Relaxed surfaces of CaSiLiCuS4 (I-4)

Miller indices refer to the conventional cell with roughly a = 6.2 Å, c = 8.0 Å. A slab's termination, or an adsorbate's site, needn't be the most stable one. Unless it was free, the lattice is the bulk crystal's, which may come from another functional.

A (001) slab (3 Ca, 3 Cu, 3 Li, 12 S and 3 Si atoms), relaxed in r2SCAN with the first 10 atoms held:
24
Lattice="6.2161 0 0 0 6.2161 0 0 0 27.0007" pbc="T T F"
Cu 3.108 0 11.504
Li 0 3.108 11.504
S 1.284 1.2 12.304
S 4.933 5.016 12.304
Si 0 0 13.5
Ca 3.108 3.108 13.5
S 5.016 1.284 14.697
S 1.2 4.933 14.697
Li 3.108 0 15.497
Cu 0 3.108 15.497
S 1.753 1.873 8.297
Cu 0 3.108 8.285
S 4.463 4.343 8.297
Si 3.108 3.108 9.41
Ca 0 0 9.816
S 4.266 1.839 10.702
S 1.95 4.377 10.702
S 1.845 1.942 16.313
S 4.371 4.274 16.313
Ca 0 0 17.124
Si 3.108 3.108 17.63
S 4.352 1.753 18.684
S 1.864 4.463 18.684
Li 0 3.108 18.916

A (100) slab (4 Ca, 4 Cu, 4 Li, 16 S and 4 Si atoms), relaxed in r2SCAN:
32
Lattice="6.2161 0 0 0 7.9871 0 0 0 26.9112" pbc="T T F"
S 5.452 2.426 7.435
S 1.096 5.503 7.579
Si 0.069 3.953 8.606
Ca 0.192 0.143 8.853
Li 3.626 2.729 8.975
Cu 2.778 5.541 9.064
S 4.754 4.937 9.852
S 1.339 2.909 10.034
S 4.472 1.067 10.662
S 1.819 6.803 10.74
Cu 0.054 1.997 11.781
Li 6.065 5.868 11.816
Si 3.132 7.981 11.917
Ca 3.036 4.035 12.071
S 1.93 1.319 13.062
S 4.257 6.74 13.225
S 5.067 2.747 13.686
S 1.178 5.313 13.85
Ca 0.072 0.042 14.84
Si 6.192 3.988 14.994
Li 3.259 1.875 15.095
Cu 3.054 5.99 15.13
S 1.289 2.81 16.172
S 4.853 5.06 16.249
S 1.769 6.903 16.877
S 4.57 0.943 17.059
Cu 0.33 1.547 17.848
Li 5.699 6.722 17.936
Ca 2.916 4.136 18.059
Si 3.039 7.947 18.305
S 2.012 1.509 19.332
S 3.872 6.42 19.477

A (001) slab (3 Ca, 3 Cu, 3 Li, 12 S and 3 Si atoms), relaxed in r2SCAN with the first 8 atoms held:
24
Lattice="6.2161 0 0 0 6.2161 0 0 0 26.2006" pbc="T T F"
Li 3.108 0 11.504
Cu 0 3.108 11.504
S 1.825 1.908 12.304
S 4.392 4.308 12.304
Ca 0 0 13.5
Si 3.108 3.108 13.5
S 4.308 1.825 14.697
S 1.908 4.392 14.697
Cu 3.108 0 8.135
S 1.384 1.276 8.082
S 4.832 4.94 8.082
Li 0 3.108 8.812
Si 0 0 9.166
Ca 3.108 3.108 10.014
S 5.098 1.328 10.408
S 1.118 4.888 10.408
Cu 3.108 0 15.537
S 1.23 1.196 16.066
S 4.986 5.021 16.066
Li 0 3.108 17.221
Ca 3.108 3.108 17.167
Si 0 0 17.413
S 5.033 1.404 18.431
S 1.184 4.812 18.431

A (101) slab (6 Ca, 6 Cu, 6 Li, 24 S and 6 Si atoms), relaxed in r2SCAN with the first 18 atoms held:
48
Lattice="6.2161 0 0 0 10.121 0 0 0 29.7366" pbc="T T F"
Ca 3.108 1.243 12.416
Ca 0 6.303 12.416
S 1.908 4.238 13.12
S 5.016 9.299 13.12
Li 0 2.818 13.642
Li 3.108 7.879 13.642
S 1.284 1.015 14.656
S 4.392 6.076 14.656
Si 3.108 4.394 14.868
Si 0 9.455 14.868
S 4.308 2.662 15.146
S 1.2 7.722 15.146
Cu 3.108 0.91 16.095
Cu 0 5.97 16.095
S 1.825 4.602 16.55
S 4.933 9.662 16.55
Ca 0 2.485 17.321
Ca 3.108 7.546 17.321
S 5.376 2.914 7.99
S 1.882 8.292 8.089
Ca 0.193 0.359 8.217
Li 0.158 6.73 8.825
Li 3.493 2.398 9.403
S 4.295 10.071 9.846
Si 0.048 3.279 9.865
S 1.26 4.984 9.879
Si 3.036 8.314 9.873
S 4.347 6.676 10.182
S 1.289 1.59 10.343
Cu 3.193 4.898 11.095
Cu 6.169 9.828 11.194
S 4.816 3.331 11.464
S 1.777 8.471 11.595
S 5.003 5.453 18.021
S 1.878 0.432 18.08
Li 3.165 3.963 18.394
Li 0.029 9.063 18.677
S 4.497 2.018 19.612
S 1.271 7.17 19.734
Si 3.089 0.363 19.846
S 1.19 3.805 19.828
Si 6.141 5.544 19.827
S 4.263 8.762 19.936
Cu 0.321 1.8 20.5
Cu 3.282 6.81 20.601
S 4.816 5.471 21.508
S 1.943 0.725 21.61
Ca 3.136 3.274 21.595

A (112) slab (4 Ca, 4 Cu, 4 Li, 16 S and 4 Si atoms), relaxed in r2SCAN with the first 12 atoms held:
32
Lattice="5.9387 0 0 0 8.7909 0 0 0 26.8794" pbc="T T F"
Ca 1.135 0 12.533
Cu 4.105 2.198 12.533
Si 1.135 4.395 12.533
Li 4.105 6.593 12.533
S 3.24 4.337 12.828
S 3.894 0.059 13.422
S 0.287 2.639 13.379
S 0.374 6.152 13.458
Si 4.389 0 15.488
Li 1.419 2.198 15.488
Ca 4.389 4.395 15.488
Cu 1.419 6.593 15.488
S 3.602 0.085 7.424
Li 1.317 0.258 7.884
Si 3.989 8.723 9.44
S 0.142 8.612 9.882
Ca 3.691 4.213 10.09
Cu 0.998 6.595 10.131
S 0.651 4.406 10.428
S 3.213 6.929 10.374
S 3.123 1.578 10.53
S 0.577 8.734 15.653
S 1.181 4.471 16.327
S 3.593 7.07 16.432
S 3.661 1.694 16.532
Cu 5.002 2.48 18.126
Ca 1.859 8.774 18.101
Si 1.742 4.421 18.417
Li 4.906 6.339 18.415
S 3.842 4.351 18.598
S 1.012 2.505 19.139
S 1.125 6.271 19.299
